Relaxed crystal structures

Mn2Pd9Cd (P4/mmm), relaxed in r2SCAN:
{"group": "P4/mmm", "cell": {"a": 3.92, "c": 11.859}, "sites": [["Mn", "2g", 0, 0, 0.3355], ["Pd", "1c", 0.5, 0.5, 0], ["Pd", "2e", 0, 0.5, 0.5], ["Pd", "2h", 0.5, 0.5, 0.3374], ["Pd", "4i", 0, 0.5, 0.1739], ["Cd", "1a", 0, 0, 0]]}

Mn2CdZn (Fm-3m), relaxed in r2SCAN:
{"group": "Fm-3m", "cell": {"a": 6.366}, "sites": [["Mn", "8c", 0.25, 0.25, 0.25], ["Cd", "4a", 0, 0, 0], ["Zn", "4b", 0.5, 0.5, 0.5]]}

Mn2PdZn3 (P4/mmm), relaxed in r2SCAN:
{"group": "P4/mmm", "cell": {"a": 3.127, "c": 8.672}, "sites": [["Pd", "1a", 0, 0, 0], ["Zn", "2h", 0.5, 0.5, 0.1618], ["Mn", "2g", 0, 0, 0.3347], ["Zn", "1d", 0.5, 0.5, 0.5]]}

Mn2PdAl (I4/mmm), relaxed in r2SCAN:
{"group": "I4/mmm", "cell": {"a": 4.584, "c": 5.671}, "sites": [["Mn", "4d", 0, 0.5, 0.25], ["Pd", "2a", 0, 0, 0], ["Al", "2b", 0, 0, 0.5]]}

Mn2PdGa (I4/mmm), relaxed in r2SCAN:
{"group": "I4/mmm", "cell": {"a": 3.948, "c": 14.622}, "sites": [["Mn", "4c", 0, 0.5, 0], ["Mn", "4e", 0, 0, 0.1249], ["Ga", "4e", 0, 0, 0.3762], ["Pd", "4d", 0, 0.5, 0.25]]}

Mn2IrPd (I4/mmm), relaxed in r2SCAN:
{"group": "I4/mmm", "cell": {"a": 3.854, "c": 15.279}, "sites": [["Mn", "4c", 0, 0.5, 0], ["Mn", "4e", 0, 0, 0.1253], ["Ir", "4e", 0, 0, 0.3826], ["Pd", "4d", 0, 0.5, 0.25]]}

Mn2IrPd (P4/mmm), relaxed in r2SCAN:
{"group": "P4/mmm", "cell": {"a": 3.843, "c": 7.672}, "sites": [["Mn", "2f", 0, 0.5, 0], ["Mn", "2g", 0, 0, 0.2515], ["Ir", "2h", 0.5, 0.5, 0.2324], ["Pd", "2e", 0, 0.5, 0.5]]}
